Relaxed structures from a DFT study of Ti on Mo's site in free-standing monolayer 2H-MoS2

They can include metastable forms and reference structures, such as a clean host or a free molecule. Learned potentials proposed many of the starting structures, and made any amorphous part.

A slab (Mo35S72Ti, charge +2, net moment 2 μB), relaxed in r2SCAN+rVV10:
108
Lattice="19.0338 0 0 -9.5169 16.4837 0 0 0 19" pbc="T T F"
S 6.352 1.835 7.943
S 9.518 1.834 7.94
S 12.684 1.836 7.944
S -1.594 4.616 7.942
S 1.595 4.616 7.941
S 4.766 4.582 7.943
S 7.934 4.58 7.943
S 11.102 4.58 7.943
S 14.269 4.582 7.944
S -3.175 7.335 7.942
S 0.001 7.341 7.941
S 3.177 7.336 7.941
S 6.347 7.325 7.94
S 9.517 7.324 7.943
S 12.688 7.325 7.94
S -4.751 10.066 7.941
S -1.583 10.075 7.94
S 1.585 10.075 7.94
S 4.753 10.066 7.942
S 7.932 10.066 7.944
S 11.103 10.066 7.944
S -6.315 12.795 7.941
S -3.158 12.813 7.941
S 0.001 12.818 7.94
S 3.16 12.813 7.941
S 6.318 12.795 7.942
S -4.721 15.556 7.941
S -1.575 15.566 7.941
S 1.577 15.566 7.942
S 4.723 15.556 7.942
S 3.17 1.829 7.953
S 15.865 1.829 7.954
S 0 1.868 7.97
S 9.518 12.824 7.954
S -7.897 15.549 7.969
S 7.899 15.55 7.971
Ti 0.001 0 9.501
Mo 6.362 0.003 9.5
Mo 9.518 0.002 9.5
Mo 12.673 0.004 9.501
Mo 4.758 2.746 9.5
Mo 7.936 2.748 9.5
Mo 11.099 2.748 9.5
Mo 14.278 2.746 9.501
Mo -1.591 2.805 9.501
Mo 1.591 2.804 9.5
Mo 0.001 5.513 9.5
Mo 3.185 5.508 9.5
Mo 6.348 5.498 9.5
Mo 9.518 5.495 9.5
Mo 12.687 5.499 9.5
Mo 15.85 5.507 9.5
Mo -4.759 8.241 9.5
Mo -1.586 8.25 9.5
Mo 1.588 8.249 9.5
Mo 4.761 8.241 9.5
Mo 7.93 8.237 9.5
Mo 11.105 8.237 9.5
Mo -3.165 10.984 9.5
Mo 0.001 10.989 9.5
Mo 3.167 10.985 9.5
Mo 6.34 10.972 9.5
Mo 9.518 10.991 9.5
Mo 12.695 10.973 9.5
Mo -7.883 13.703 9.5
Mo -4.741 13.727 9.5
Mo -1.578 13.733 9.5
Mo 1.58 13.733 9.5
Mo 4.743 13.727 9.501
Mo 7.884 13.704 9.501
Mo -6.291 16.46 9.5
Mo 6.293 16.459 9.501
S 3.171 1.829 11.046
S 15.865 1.83 11.047
S 0.001 1.869 11.031
S 9.518 12.824 11.047
S -7.897 15.549 11.032
S 7.899 15.55 11.032
S 6.351 1.835 11.056
S 9.517 1.834 11.06
S 12.684 1.836 11.057
S -1.594 4.616 11.059
S 1.595 4.616 11.059
S 4.766 4.582 11.056
S 7.933 4.58 11.057
S 11.101 4.58 11.057
S 14.269 4.582 11.057
S -3.175 7.336 11.058
S 0.001 7.341 11.059
S 3.177 7.336 11.058
S 6.347 7.325 11.059
S 9.517 7.324 11.057
S 12.688 7.325 11.06
S -4.751 10.066 11.058
S -1.583 10.075 11.06
S 1.585 10.075 11.06
S 4.753 10.065 11.059
S 7.932 10.066 11.057
S 11.104 10.066 11.056
S -6.315 12.795 11.059
S -3.158 12.813 11.059
S 0.001 12.818 11.06
S 3.16 12.813 11.059
S 6.317 12.795 11.06
S -4.721 15.556 11.059
S -1.576 15.566 11.058
S 1.577 15.566 11.059
S 4.722 15.556 11.06

A slab (Mo35S72Ti, charge +2), relaxed in r2SCAN+rVV10:
108
Lattice="19.0338 0 0 -9.5169 16.4837 0 0 0 19" pbc="T T F"
S 6.348 1.837 7.943
S 9.518 1.831 7.94
S 12.678 1.831 7.942
S 15.864 1.839 7.949
S -1.6 4.615 7.943
S 1.591 4.628 7.935
S 4.765 4.577 7.943
S 7.929 4.578 7.943
S 11.1 4.581 7.942
S 14.27 4.578 7.945
S -3.177 7.339 7.939
S 0 7.341 7.94
S 3.173 7.335 7.942
S 6.347 7.327 7.94
S 9.518 7.321 7.941
S 12.683 7.323 7.94
S -4.75 10.062 7.939
S -1.587 10.073 7.94
S 1.584 10.077 7.939
S 4.752 10.064 7.94
S 7.925 10.064 7.942
S 11.102 10.068 7.945
S -6.324 12.793 7.946
S -3.158 12.812 7.94
S 0.002 12.814 7.939
S 3.154 12.81 7.938
S 9.524 12.814 7.947
S -4.713 15.546 7.936
S -1.578 15.564 7.942
S 1.576 15.566 7.941
S 4.727 15.555 7.949
S 3.156 1.823 7.959
S 0.007 1.869 7.978
S 6.323 12.8 7.951
S 7.892 15.548 7.967
S -7.892 15.556 7.974
Mo 6.359 0.006 9.5
Mo 9.514 -0.001 9.5
Mo 12.67 0.004 9.501
Mo 4.748 2.739 9.5
Mo 7.937 2.744 9.5
Mo 11.099 2.75 9.5
Mo 14.273 2.74 9.5
Mo -1.602 2.796 9.5
Mo 1.585 2.829 9.5
Mo -3.185 5.513 9.5
Mo -0.003 5.514 9.5
Mo 3.185 5.504 9.5
Mo 6.345 5.5 9.5
Mo 9.514 5.492 9.5
Mo 12.685 5.496 9.5
Mo -1.587 8.247 9.5
Mo 4.757 8.238 9.5
Mo 7.933 8.237 9.5
Mo 11.101 8.237 9.5
Mo 14.272 8.239 9.5
Mo 1.586 8.253 9.5
Mo -6.332 10.969 9.5
Mo -3.169 10.985 9.5
Mo -0.003 10.986 9.5
Mo 3.167 10.985 9.5
Mo 6.336 10.969 9.501
Mo 9.511 10.987 9.501
Mo -7.907 13.702 9.501
Mo -4.742 13.722 9.5
Mo -1.576 13.729 9.5
Mo 1.579 13.733 9.5
Mo 4.734 13.72 9.501
Mo 7.908 13.72 9.501
Mo -6.276 16.441 9.5
Mo 6.312 16.464 9.501
Ti 9.512 16.472 9.501
S 3.156 1.823 11.041
S 0.007 1.869 11.023
S 7.893 15.548 11.035
S -7.891 15.556 11.027
S 6.348 1.837 11.057
S 9.518 1.831 11.06
S 12.678 1.832 11.059
S 15.864 1.839 11.052
S -1.6 4.615 11.057
S 1.592 4.629 11.065
S 4.765 4.577 11.057
S 7.929 4.578 11.057
S 11.1 4.582 11.059
S 14.27 4.579 11.055
S -3.177 7.339 11.061
S 0 7.341 11.06
S 3.173 7.335 11.058
S 6.346 7.327 11.06
S 9.518 7.32 11.059
S 12.683 7.323 11.06
S -4.75 10.062 11.061
S -1.587 10.073 11.06
S 1.583 10.077 11.061
S 4.752 10.064 11.06
S 7.925 10.064 11.059
S 11.102 10.067 11.055
S -6.324 12.793 11.055
S -3.158 12.812 11.06
S 0.002 12.814 11.061
S 3.154 12.81 11.063
S 6.323 12.8 11.051
S 9.524 12.813 11.054
S -4.713 15.546 11.064
S -1.579 15.564 11.058
S 1.576 15.566 11.06
S 4.727 15.555 11.053

A slab (Mo35S72Ti), relaxed in r2SCAN+rVV10:
108
Lattice="19.0338 0 0 -9.5169 16.4837 0 0 0 19" pbc="T T F"
S 3.175 1.833 7.944
S 6.35 1.832 7.945
S 9.518 1.833 7.945
S 12.687 1.833 7.946
S -1.59 4.615 7.942
S 1.595 4.606 7.945
S 4.762 4.582 7.945
S 7.933 4.58 7.945
S 11.103 4.579 7.946
S 14.274 4.581 7.945
S -3.173 7.336 7.943
S 0.002 7.342 7.941
S 3.175 7.335 7.941
S 6.347 7.325 7.945
S 9.518 7.325 7.946
S 12.689 7.325 7.945
S -4.75 10.067 7.942
S -1.582 10.075 7.942
S 1.584 10.074 7.942
S 4.752 10.066 7.943
S 7.931 10.07 7.946
S 11.105 10.07 7.945
S -6.314 12.798 7.942
S -3.157 12.814 7.941
S 0.001 12.818 7.942
S 3.158 12.812 7.942
S 6.316 12.796 7.941
S -4.73 15.561 7.944
S -1.576 15.565 7.941
S 1.577 15.565 7.942
S 4.724 15.555 7.942
S 15.867 1.829 7.952
S -0.001 1.871 7.966
S 9.518 12.826 7.952
S -7.897 15.546 7.966
S 7.899 15.548 7.974
Ti 0.013 0.008 9.496
Mo 9.517 -0.001 9.501
Mo 4.759 2.747 9.499
Mo 7.934 2.749 9.501
Mo 11.103 2.748 9.501
Mo 14.278 2.747 9.5
Mo -1.587 2.797 9.498
Mo 1.6 2.778 9.498
Mo -3.179 5.509 9.5
Mo 0.002 5.518 9.499
Mo 3.18 5.51 9.499
Mo 6.348 5.495 9.501
Mo 9.518 5.495 9.502
Mo 12.689 5.496 9.501
Mo -4.757 8.242 9.501
Mo -1.585 8.249 9.5
Mo 1.588 8.248 9.5
Mo 4.758 8.241 9.501
Mo 7.931 8.24 9.501
Mo 11.104 8.24 9.501
Mo -6.335 10.975 9.5
Mo -3.165 10.986 9.5
Mo 0.001 10.989 9.501
Mo 3.167 10.985 9.501
Mo 6.335 10.974 9.501
Mo 9.519 10.991 9.5
Mo -7.887 13.709 9.498
Mo -4.737 13.726 9.499
Mo -1.579 13.734 9.5
Mo 1.58 13.733 9.501
Mo 4.738 13.724 9.5
Mo 7.888 13.705 9.499
Mo -6.31 16.48 9.498
Mo -3.154 16.481 9.499
Mo 3.155 16.482 9.501
Mo 6.297 16.463 9.499
S 15.869 1.828 11.045
S -0.001 1.87 11.028
S 9.518 12.828 11.045
S -7.898 15.547 11.028
S 7.9 15.549 11.023
S 3.174 1.832 11.052
S 6.349 1.832 11.054
S 9.517 1.833 11.057
S 12.688 1.832 11.056
S -1.589 4.614 11.055
S 1.594 4.605 11.052
S 4.761 4.581 11.055
S 7.932 4.579 11.058
S 11.103 4.579 11.057
S 14.275 4.581 11.056
S -3.173 7.335 11.058
S 0.002 7.34 11.059
S 3.175 7.334 11.059
S 6.346 7.325 11.057
S 9.518 7.325 11.057
S 12.689 7.326 11.058
S -4.75 10.068 11.058
S -1.583 10.075 11.059
S 1.584 10.074 11.059
S 4.752 10.066 11.059
S 7.932 10.071 11.056
S 11.105 10.071 11.056
S -6.315 12.8 11.056
S -3.158 12.814 11.059
S 0 12.818 11.059
S 3.159 12.812 11.059
S 6.317 12.797 11.058
S -4.731 15.561 11.053
S -1.578 15.565 11.059
S 1.577 15.565 11.059
S 4.725 15.555 11.058

A slab (Mo35S72Ti, net moment 2 μB), relaxed in r2SCAN+rVV10:
108
Lattice="19.0338 0 0 -9.5169 16.4837 0 0 0 19" pbc="T T F"
S 3.179 1.834 7.941
S 6.349 1.831 7.945
S 9.517 1.832 7.943
S 12.688 1.833 7.945
S -1.588 4.609 7.94
S 1.593 4.592 7.946
S 4.761 4.582 7.944
S 7.933 4.579 7.943
S 11.103 4.579 7.944
S 14.274 4.581 7.942
S -3.172 7.333 7.943
S 0.002 7.336 7.941
S 3.174 7.331 7.941
S 6.346 7.325 7.943
S 9.517 7.326 7.944
S 12.69 7.326 7.943
S -4.752 10.069 7.943
S -1.583 10.075 7.941
S 1.584 10.073 7.942
S 4.753 10.067 7.942
S 7.932 10.071 7.945
S 11.104 10.071 7.943
S -6.316 12.802 7.938
S -3.161 12.816 7.941
S 0 12.819 7.942
S 3.162 12.814 7.943
S 6.317 12.799 7.935
S -4.742 15.566 7.946
S -1.58 15.566 7.941
S 1.578 15.565 7.942
S 4.728 15.555 7.936
S 15.866 1.826 7.955
S -0.006 1.862 7.956
S 9.515 12.83 7.957
S -7.907 15.546 7.956
S 7.907 15.553 7.967
Ti 0.02 0.009 9.5
Mo 3.195 0.009 9.5
Mo 9.516 -0.001 9.5
Mo 4.761 2.749 9.5
Mo 7.933 2.749 9.5
Mo 11.102 2.747 9.5
Mo -1.58 2.795 9.5
Mo 1.603 2.759 9.5
Mo 14.277 2.751 9.5
Mo -3.178 5.504 9.5
Mo 0.001 5.511 9.5
Mo 3.178 5.507 9.5
Mo 6.348 5.495 9.5
Mo 9.518 5.495 9.5
Mo 12.689 5.496 9.5
Mo -4.757 8.242 9.499
Mo -1.584 8.248 9.499
Mo 1.587 8.245 9.5
Mo 4.758 8.241 9.5
Mo 7.93 8.241 9.5
Mo 11.105 8.241 9.5
Mo -6.338 10.979 9.5
Mo -3.166 10.987 9.499
Mo 0.001 10.989 9.499
Mo 3.167 10.984 9.5
Mo 6.337 10.979 9.5
Mo 9.52 10.989 9.5
Mo -7.88 13.714 9.5
Mo -4.743 13.728 9.5
Mo -1.581 13.735 9.499
Mo 1.58 13.734 9.5
Mo 4.745 13.728 9.5
Mo 7.879 13.7 9.5
Mo -3.158 16.481 9.5
Mo 3.16 16.481 9.5
Mo 6.29 16.462 9.5
S 15.866 1.826 11.045
S -0.006 1.862 11.044
S 9.515 12.83 11.043
S -7.906 15.546 11.044
S 7.907 15.553 11.033
S 3.179 1.834 11.058
S 6.349 1.831 11.054
S 9.517 1.832 11.056
S 12.688 1.833 11.054
S -1.588 4.609 11.059
S 1.594 4.593 11.053
S 4.761 4.582 11.055
S 7.933 4.579 11.056
S 11.103 4.579 11.055
S 14.274 4.582 11.057
S -3.172 7.333 11.056
S 0.002 7.337 11.058
S 3.174 7.331 11.058
S 6.346 7.325 11.056
S 9.517 7.326 11.055
S 12.69 7.326 11.056
S -4.752 10.069 11.056
S -1.583 10.074 11.058
S 1.584 10.073 11.057
S 4.752 10.066 11.057
S 7.932 10.071 11.055
S 11.105 10.071 11.057
S -6.316 12.802 11.061
S -3.161 12.816 11.058
S -0.001 12.818 11.057
S 3.161 12.814 11.056
S 6.317 12.799 11.065
S -4.742 15.566 11.054
S -1.58 15.566 11.058
S 1.578 15.565 11.057
S 4.728 15.555 11.064

A slab (Mo35S72Ti, charge +1, net moment 1 μB), relaxed in r2SCAN+rVV10:
108
Lattice="19.0338 0 0 -9.5169 16.4837 0 0 0 19" pbc="T T F"
S 6.35 1.835 7.944
S 9.518 1.834 7.941
S 12.685 1.833 7.943
S -1.592 4.612 7.944
S 1.594 4.615 7.94
S 4.764 4.582 7.943
S 7.933 4.579 7.943
S 11.102 4.58 7.942
S 14.272 4.582 7.943
S -3.175 7.335 7.941
S 0.001 7.342 7.941
S 3.176 7.334 7.942
S 6.346 7.325 7.942
S 9.518 7.324 7.943
S 12.688 7.324 7.941
S -4.751 10.066 7.941
S -1.583 10.074 7.941
S 1.584 10.075 7.94
S 4.754 10.066 7.942
S 7.931 10.067 7.943
S 11.103 10.067 7.944
S -6.315 12.795 7.938
S -3.16 12.813 7.942
S 0.001 12.818 7.941
S 3.16 12.812 7.941
S 6.317 12.796 7.94
S -4.721 15.555 7.938
S -1.576 15.566 7.941
S 1.577 15.566 7.941
S 4.727 15.557 7.944
S 3.172 1.826 7.955
S 15.863 1.831 7.952
S 0.004 1.868 7.969
S 9.522 12.824 7.954
S -7.897 15.549 7.969
S 7.901 15.546 7.969
Mo 6.361 0 9.5
Mo 9.517 0.001 9.5
Mo 12.672 0.001 9.5
Mo 4.759 2.749 9.5
Mo 7.936 2.748 9.5
Mo 11.101 2.749 9.5
Mo 14.276 2.747 9.5
Mo -1.593 2.795 9.501
Mo 1.589 2.803 9.501
Mo -3.182 5.509 9.5
Mo 0.002 5.515 9.5
Mo 3.183 5.506 9.5
Mo 6.348 5.497 9.5
Mo 9.517 5.495 9.5
Mo 12.687 5.496 9.5
Mo -4.76 8.241 9.5
Mo -1.586 8.248 9.5
Mo 1.588 8.249 9.5
Mo 4.76 8.241 9.5
Mo 7.931 8.238 9.5
Mo 11.105 8.237 9.5
Mo -6.336 10.975 9.5
Mo -3.166 10.984 9.5
Mo 0 10.989 9.5
Mo 3.167 10.984 9.5
Mo 6.34 10.974 9.5
Mo 9.516 10.988 9.5
Mo -7.882 13.696 9.5
Mo -4.743 13.728 9.5
Mo -1.578 13.734 9.5
Mo 1.581 13.733 9.5
Mo 4.742 13.724 9.5
Mo 7.884 13.707 9.5
Ti -9.512 16.481 9.501
Mo -6.285 16.461 9.5
Mo 6.301 16.466 9.5
S 3.173 1.826 11.046
S 15.862 1.831 11.049
S 0.004 1.869 11.033
S 9.522 12.823 11.046
S -7.897 15.549 11.032
S 7.901 15.546 11.033
S 6.35 1.835 11.056
S 9.518 1.834 11.058
S 12.684 1.833 11.056
S -1.593 4.612 11.057
S 1.594 4.615 11.061
S 4.765 4.583 11.057
S 7.933 4.579 11.057
S 11.102 4.58 11.057
S 14.271 4.582 11.056
S -3.175 7.336 11.058
S 0.001 7.342 11.059
S 3.176 7.334 11.058
S 6.347 7.325 11.058
S 9.518 7.324 11.057
S 12.688 7.324 11.058
S -4.751 10.066 11.058
S -1.583 10.074 11.059
S 1.584 10.075 11.059
S 4.753 10.066 11.058
S 7.931 10.066 11.057
S 11.103 10.067 11.055
S -6.315 12.795 11.062
S -3.159 12.813 11.057
S 0.001 12.818 11.059
S 3.159 12.812 11.059
S 6.317 12.796 11.06
S -4.721 15.555 11.062
S -1.576 15.566 11.058
S 1.577 15.566 11.058
S 4.726 15.557 11.056

A slab (Mo35S72Ti, charge +1, net moment 3 μB), relaxed in r2SCAN+rVV10:
108
Lattice="19.0338 0 0 -9.5169 16.4837 0 0 0 19" pbc="T T F"
S 6.349 1.834 7.943
S 9.517 1.832 7.941
S 12.684 1.834 7.942
S -1.592 4.609 7.936
S 1.592 4.609 7.936
S 4.763 4.581 7.942
S 7.932 4.579 7.943
S 11.101 4.579 7.943
S 14.27 4.581 7.942
S -3.175 7.332 7.942
S 0 7.336 7.942
S 3.175 7.332 7.942
S 6.346 7.325 7.941
S 9.517 7.324 7.942
S 12.687 7.325 7.941
S -4.754 10.067 7.941
S -1.584 10.074 7.94
S 1.585 10.074 7.941
S 4.754 10.067 7.941
S 7.931 10.067 7.942
S 11.103 10.067 7.942
S -6.321 12.799 7.936
S -3.163 12.815 7.942
S 0 12.818 7.94
S 3.163 12.815 7.942
S 6.321 12.8 7.936
S -4.728 15.557 7.936
S -1.579 15.566 7.942
S 1.579 15.566 7.942
S 4.729 15.557 7.936
S 3.169 1.829 7.954
S 15.864 1.829 7.954
S 0 1.861 7.959
S 9.517 12.823 7.954
S -7.904 15.551 7.959
S 7.904 15.553 7.96
Ti 0 -0.001 9.501
Mo 6.357 0.001 9.5
Mo 9.517 0.001 9.499
Mo 12.677 0.001 9.5
Mo 4.761 2.748 9.5
Mo 7.934 2.747 9.499
Mo 11.099 2.747 9.499
Mo 14.273 2.748 9.5
Mo -1.592 2.802 9.5
Mo 1.592 2.802 9.5
Mo 0 5.506 9.5
Mo 3.179 5.504 9.5
Mo 6.346 5.497 9.499
Mo 9.517 5.494 9.499
Mo 12.687 5.497 9.499
Mo 15.854 5.503 9.5
Mo -1.587 8.247 9.499
Mo 1.587 8.247 9.5
Mo 4.76 8.24 9.499
Mo 7.929 8.238 9.499
Mo 11.104 8.238 9.499
Mo 14.273 8.24 9.499
Mo -3.168 10.984 9.499
Mo 0 10.988 9.499
Mo 3.168 10.985 9.5
Mo 6.34 10.978 9.499
Mo 9.517 10.986 9.5
Mo 12.694 10.978 9.499
Mo -7.885 13.703 9.5
Mo -4.747 13.729 9.5
Mo -1.58 13.734 9.5
Mo 1.581 13.734 9.5
Mo 4.748 13.73 9.5
Mo 7.886 13.703 9.5
Mo -6.294 16.46 9.5
Mo 6.294 16.461 9.5
S 3.17 1.829 11.046
S 15.864 1.83 11.046
S 0 1.862 11.041
S 9.517 12.823 11.046
S -7.903 15.551 11.042
S 7.905 15.552 11.042
S 6.349 1.834 11.057
S 9.517 1.833 11.058
S 12.684 1.834 11.057
S -1.592 4.609 11.064
S 1.592 4.609 11.063
S 4.763 4.581 11.057
S 7.932 4.579 11.056
S 11.101 4.579 11.056
S 14.27 4.581 11.057
S -3.175 7.332 11.057
S 0 7.336 11.057
S 3.175 7.333 11.057
S 6.346 7.325 11.058
S 9.517 7.324 11.056
S 12.687 7.325 11.058
S -4.754 10.067 11.057
S -1.584 10.074 11.058
S 1.584 10.074 11.059
S 4.754 10.067 11.057
S 7.931 10.067 11.057
S 11.103 10.067 11.057
S -6.32 12.799 11.064
S -3.162 12.814 11.057
S 0 12.818 11.059
S 3.163 12.814 11.057
S 6.321 12.799 11.063
S -4.728 15.557 11.064
S -1.578 15.566 11.058
S 1.579 15.566 11.057
S 4.729 15.557 11.064

A slab (Mo35S72Ti, charge +1, net moment 1 μB), relaxed in HSE06:
108
Lattice="18.902 0 0 -9.451 16.3696 0 0 0 19" pbc="T T F"
S 9.452 1.821 7.949
S 12.596 1.821 7.949
S 11.024 4.548 7.95
S -1.582 4.584 7.946
S 1.582 4.584 7.944
S 14.172 4.551 7.95
S -3.153 7.284 7.949
S 0.001 7.29 7.949
S 3.154 7.283 7.95
S 6.302 7.274 7.95
S 12.6 7.274 7.949
S -4.719 9.996 7.949
S -1.573 10.004 7.948
S 1.573 10.004 7.948
S 4.72 9.996 7.949
S 7.875 9.996 7.949
S -6.27 12.706 7.942
S 0 12.729 7.948
S 3.138 12.724 7.948
S 6.272 12.707 7.943
S -4.687 15.446 7.942
S 4.691 15.448 7.945
S -1.565 15.459 7.949
S 1.566 15.458 7.948
S 3.152 1.814 7.964
S 6.307 1.822 7.952
S 15.753 1.819 7.96
S 0.003 1.858 7.973
S 7.878 4.548 7.951
S 4.731 4.551 7.95
S 9.451 7.273 7.95
S 11.026 9.997 7.951
S -3.138 12.725 7.95
S 9.456 12.733 7.963
S -7.839 15.439 7.973
S 7.844 15.438 7.972
Mo 6.316 -0.001 9.5
Mo 9.451 0.002 9.499
Mo 12.585 0.001 9.498
Mo 4.729 2.732 9.5
Mo 7.88 2.729 9.499
Mo 11.024 2.73 9.498
Mo 14.174 2.73 9.498
Mo -1.584 2.786 9.499
Mo 1.58 2.791 9.501
Mo -3.159 5.47 9.499
Mo 0.001 5.476 9.5
Mo 3.159 5.468 9.5
Mo 6.303 5.458 9.5
Mo 9.451 5.456 9.499
Mo 12.599 5.458 9.499
Mo -1.576 8.191 9.499
Mo 1.577 8.191 9.5
Mo 4.727 8.184 9.499
Mo 7.875 8.182 9.499
Mo 11.028 8.181 9.499
Mo 14.175 8.184 9.499
Mo -6.292 10.9 9.499
Mo -3.145 10.908 9.499
Mo 0 10.913 9.499
Mo 3.145 10.908 9.499
Mo 6.295 10.899 9.499
Mo 9.449 10.908 9.499
Mo -7.821 13.594 9.5
Mo -4.711 13.633 9.5
Mo -1.568 13.639 9.499
Mo 1.57 13.639 9.498
Mo 4.71 13.63 9.498
Mo 7.824 13.606 9.499
Mo -6.232 16.345 9.501
Mo 6.246 16.348 9.498
Ti -9.444 16.366 9.5
S 3.152 1.814 11.037
S 6.307 1.822 11.048
S 9.452 1.821 11.049
S 12.596 1.821 11.047
S 15.752 1.818 11.037
S 0.002 1.858 11.027
S 7.878 4.548 11.048
S 11.024 4.548 11.048
S 4.731 4.551 11.05
S 14.171 4.551 11.047
S -3.154 7.284 11.049
S 0.001 7.29 11.05
S 3.154 7.284 11.05
S 6.303 7.274 11.049
S 9.452 7.273 11.048
S 12.6 7.273 11.049
S -4.719 9.995 11.049
S -1.573 10.004 11.05
S 4.72 9.997 11.049
S 7.875 9.997 11.049
S 11.026 9.996 11.047
S -3.138 12.724 11.048
S 0.001 12.729 11.05
S 3.138 12.724 11.049
S 9.455 12.733 11.036
S -7.839 15.439 11.027
S 7.843 15.438 11.026
S -1.564 15.458 11.049
S 1.567 15.459 11.049
S -1.582 4.584 11.052
S 1.582 4.585 11.056
S 1.573 10.005 11.05
S -6.269 12.705 11.057
S 6.272 12.707 11.054
S -4.686 15.446 11.058
S 4.691 15.448 11.051

A slab (Mo35S72Ti, charge +1, net moment 3 μB), relaxed in HSE06:
108
Lattice="18.902 0 0 -9.451 16.3696 0 0 0 19" pbc="T T F"
S 9.452 1.82 7.949
S -1.581 4.581 7.941
S 1.581 4.582 7.94
S 4.731 4.55 7.95
S 3.154 7.282 7.95
S 6.303 7.274 7.949
S 12.6 7.274 7.949
S -1.573 10.004 7.949
S 1.574 10.004 7.949
S -6.273 12.709 7.941
S 0 12.73 7.949
S 6.274 12.709 7.941
S -4.692 15.447 7.941
S 4.693 15.448 7.942
S 3.149 1.818 7.963
S 6.307 1.821 7.95
S 12.596 1.821 7.951
S 15.753 1.818 7.965
S 0 1.854 7.967
S 7.878 4.548 7.951
S 11.025 4.548 7.952
S 14.171 4.55 7.951
S -3.153 7.282 7.95
S 0 7.287 7.951
S 9.452 7.273 7.951
S -4.72 9.997 7.95
S 4.721 9.997 7.95
S 7.876 9.997 7.95
S 11.027 9.997 7.95
S -3.14 12.726 7.951
S 3.14 12.726 7.951
S 9.452 12.733 7.964
S -7.845 15.442 7.967
S 7.845 15.442 7.968
S -1.567 15.459 7.95
S 1.568 15.459 7.951
Ti 0.001 -0.001 9.5
Mo 6.313 0 9.5
Mo 9.451 0.002 9.5
Mo 12.59 0 9.501
Mo 4.732 2.731 9.499
Mo 7.88 2.728 9.5
Mo 11.023 2.728 9.5
Mo 14.171 2.731 9.501
Mo -1.583 2.794 9.5
Mo 1.584 2.794 9.499
Mo -3.156 5.466 9.5
Mo 0 5.47 9.5
Mo 3.157 5.466 9.499
Mo 6.303 5.459 9.499
Mo 9.451 5.456 9.5
Mo 12.6 5.459 9.5
Mo -1.576 8.19 9.5
Mo 1.577 8.19 9.5
Mo 4.728 8.183 9.499
Mo 7.875 8.181 9.499
Mo 11.028 8.181 9.5
Mo 14.175 8.183 9.5
Mo -6.295 10.902 9.5
Mo -3.145 10.908 9.5
Mo 0 10.913 9.5
Mo 3.146 10.908 9.5
Mo 6.296 10.902 9.5
Mo 9.451 10.906 9.5
Mo -7.822 13.601 9.5
Mo -4.713 13.634 9.5
Mo -1.569 13.639 9.5
Mo 1.57 13.639 9.5
Mo 4.714 13.634 9.5
Mo 7.823 13.601 9.5
Mo -6.239 16.343 9.499
Mo 6.24 16.343 9.501
S 3.15 1.818 11.035
S 6.307 1.822 11.049
S 12.596 1.822 11.05
S 15.754 1.818 11.036
S 0.001 1.854 11.032
S 7.878 4.548 11.048
S 11.025 4.548 11.049
S 4.731 4.55 11.048
S 14.171 4.551 11.05
S -3.153 7.282 11.05
S 0.001 7.287 11.049
S 3.154 7.282 11.049
S 6.303 7.274 11.05
S 9.451 7.273 11.048
S -4.72 9.997 11.049
S 4.721 9.997 11.049
S 7.876 9.997 11.049
S 11.027 9.997 11.049
S -3.139 12.726 11.049
S 3.14 12.725 11.049
S 9.452 12.733 11.035
S -7.844 15.442 11.033
S 7.846 15.442 11.033
S -1.567 15.459 11.05
S 9.451 1.821 11.051
S -1.58 4.582 11.059
S 1.582 4.581 11.058
S 12.6 7.274 11.051
S -1.573 10.004 11.051
S 1.574 10.004 11.051
S -6.273 12.709 11.059
S 0 12.729 11.051
S 6.274 12.709 11.059
S -4.692 15.448 11.058
S 4.693 15.448 11.06
S 1.567 15.459 11.05
